Relaxed structures: Im-3m K(110) on C2/c Cu6Sn5(001)

4 cells of K(110) on 2 of Cu6Sn5(001), with [1-10] along [010]; the film is strained by +3.2% and −3.5% in the plane and −0.6% along its normal. The learned potential PET-MAD placed the film on the substrate, for up to three pairs of terminations. DFT then relaxed up to 6 Å on each side of the interface, with the rest of the substrate held and the rest of the film rigid, and the same atoms of each slab alone.

The interface (Cu36K16Sn30), relaxed in r2SCAN+rVV10:
82
Lattice="-3.9916 6.0363 0 -9.1285 -6.0363 0 0 0 40.32" pbc="T T F"
Sn -7.541 -2.237 6.997
Sn -4.973 3.799 6.997
Sn -10.885 -1.466 7.366
Sn -4.325 -1.466 7.366
Cu -7.281 -4.793 7.455
Cu -4.713 1.244 7.455
Cu -6.665 -0.07 8.255
Cu -4.096 5.966 8.255
Sn -8.858 1.528 8.376
Sn -2.298 1.528 8.376
Cu -8.731 -1.163 9.187
Cu -2.171 -1.163 9.187
Sn -8.456 -3.821 9.599
Cu -10.938 0.039 9.642
Cu -4.378 0.039 9.642
Sn -5.888 2.216 9.599
Cu -10.699 -2.478 10.043
Cu -4.139 -2.478 10.043
Sn -6.489 -1.346 10.613
Sn -3.92 4.69 10.613
Cu -6.002 -3.97 10.921
Cu -3.434 2.066 10.921
Sn -9.513 -0.523 11.734
Sn -2.953 -0.523 11.734
Cu -7.904 -5.226 11.985
Cu -5.335 0.81 11.985
Sn -10.274 -3.86 12.272
Sn -7.706 2.177 12.272
Cu -7.219 -0.469 13.041
Cu -4.651 5.568 13.041
Sn -6.747 -3.115 13.368
Sn -4.179 2.922 13.368
Cu -9.123 -1.909 13.958
Cu -6.555 4.127 13.958
Cu -8.858 -4.449 14.413
Sn -11.409 -0.59 14.413
Sn -4.849 -0.59 14.413
Cu -6.29 1.588 14.413
Cu -8.523 2.826 14.868
Cu -1.963 2.826 14.868
Sn -8.323 0.161 15.511
Sn -1.756 0.156 15.511
Cu -10.585 1.64 15.797
Cu -4.022 1.638 15.792
Sn -8.961 -2.875 16.478
Sn -6.388 3.155 16.486
Cu -8.525 -5.544 16.913
Cu -5.954 0.48 16.895
Sn -5.551 -2.252 17.038
Sn -2.992 3.798 17.018
Cu -7.764 -0.942 17.941
Cu -5.188 5.084 17.945
Sn -9.946 0.515 18.232
Sn -3.397 0.495 18.211
Cu -7.672 -3.59 18.597
Cu -5.133 2.414 18.627
Cu -9.777 -2.084 18.993
Cu -3.208 -2.076 19.014
Cu -5.512 -0.756 19.144
Cu -12.033 -0.77 19.151
Cu -5.367 -3.208 19.545
Cu -2.81 2.791 19.478
Sn -9.783 -4.818 19.648
Sn -7.246 1.217 19.689
Sn -7.446 -1.838 20.666
Sn -4.819 4.217 20.665
K -4.159 0.579 21.624
K -10.705 0.735 21.66
K -10.604 -2.875 22.362
K -7.574 3.131 22.515
K -7.578 -1.464 24.318
K -4.165 5.446 25.219
K -4.287 0.958 26.18
K -8.817 2.109 26.46
K -6.671 -0.811 29.705
K -10.949 0.698 29.705
K -2.107 2.207 29.705
K -6.385 3.716 29.705
K -8.952 -2.321 33.428
K -4.388 0.697 33.428
K -8.666 2.206 33.428
K -4.101 5.224 33.428

The strained slab of Im-3m K(110) alone (K16), relaxed in r2SCAN+rVV10:
16
Lattice="-3.9916 6.0363 0 -9.1285 -6.0363 0 0 0 25.6" pbc="T T F"
K -6.414 3.604 7.242
K -6.695 -0.917 7.274
K -10.969 0.59 7.255
K -2.133 2.1 7.279
K -8.707 2.102 10.935
K -4.14 5.116 10.934
K -8.992 -2.427 10.953
K -4.423 0.59 10.958
K -6.719 -0.917 14.635
K -10.997 0.592 14.635
K -2.155 2.101 14.635
K -6.433 3.61 14.635
K -9 -2.428 18.358
K -4.436 0.591 18.358
K -8.714 2.1 18.358
K -4.15 5.118 18.358

The interface (Cu36K16Sn30), relaxed in r2SCAN+rVV10:
82
Lattice="-3.9916 6.0363 0 -9.1285 -6.0363 0 0 0 40.32" pbc="T T F"
Cu -6.705 0.147 6.812
Cu -0.145 0.147 6.812
Sn -8.951 1.441 6.753
Sn -2.391 1.441 6.753
Cu -8.726 -1.112 7.517
Cu -2.166 -1.112 7.517
Sn -8.322 -3.702 7.777
Cu -10.955 0.054 7.839
Cu -4.395 0.054 7.839
Sn -5.754 2.334 7.777
Cu -10.674 -2.495 8.226
Cu -4.114 -2.495 8.226
Sn -6.431 -1.36 8.857
Sn -3.863 4.676 8.857
Cu -9.977 2.069 9.212
Cu -3.417 2.069 9.212
Sn -9.566 -0.517 9.983
Sn -3.006 -0.517 9.983
Cu -7.925 -5.2 10.232
Cu -5.357 0.836 10.232
Sn -10.225 -3.871 10.464
Sn -7.657 2.166 10.464
Cu -7.231 -0.479 11.272
Cu -4.663 5.558 11.272
Sn -6.747 -3.115 11.601
Sn -4.179 2.922 11.601
Cu -9.123 -1.909 12.191
Cu -6.555 4.127 12.191
Cu -8.858 -4.449 12.646
Sn -11.409 -0.59 12.646
Sn -4.849 -0.59 12.646
Cu -6.29 1.588 12.646
Cu -8.523 2.826 13.101
Cu -1.963 2.826 13.101
Sn -8.344 0.167 13.691
Sn -1.784 0.167 13.691
Cu -10.594 1.638 14.018
Cu -4.033 1.638 14.018
Sn -8.845 -2.915 14.787
Sn -6.277 3.122 14.787
Cu -12.51 0.394 15.036
Cu -5.93 0.377 15.055
Sn -3.091 3.73 15.318
Sn -5.62 -2.366 15.378
Cu -7.841 -0.838 16.136
Cu -1.306 -0.861 16.167
Sn -10.077 0.645 16.44
Sn -3.529 0.589 16.421
Cu -9.973 -1.985 16.996
Cu -3.363 -2.038 17.09
Sn -9.668 -4.6 17.438
Cu -5.553 -0.832 17.409
Cu -12.199 -0.745 17.384
Sn -7.01 1.41 17.506
Cu -2.834 2.756 17.814
Cu -5.288 -3.345 18.099
Sn -7.798 -2.177 18.538
Cu -11.175 1.268 18.806
Cu -4.587 1.261 18.817
Sn -5.189 3.907 18.782
Sn -10.94 -1.38 19.605
Cu -6.551 -0.168 19.553
Cu -0.09 0.097 19.634
Sn -4.136 -1.306 19.739
Sn -8.857 0.804 20.198
Sn -2.27 1.579 20.167
K -6.77 -2.882 21.794
K -5.698 1.687 21.872
K -1.637 -0.653 22.505
K -10.532 -1.717 22.849
K -3.912 -2.066 26.064
K -7.973 -0.372 26.135
K -8.372 -4.916 26.171
K -3.61 2.47 26.223
K -6.084 -3.52 29.878
K -10.362 -2.011 29.878
K -1.52 -0.502 29.878
K -5.798 1.007 29.878
K -8.365 -5.031 33.601
K -3.801 -2.013 33.601
K -8.079 -0.503 33.601
K -3.515 2.515 33.601
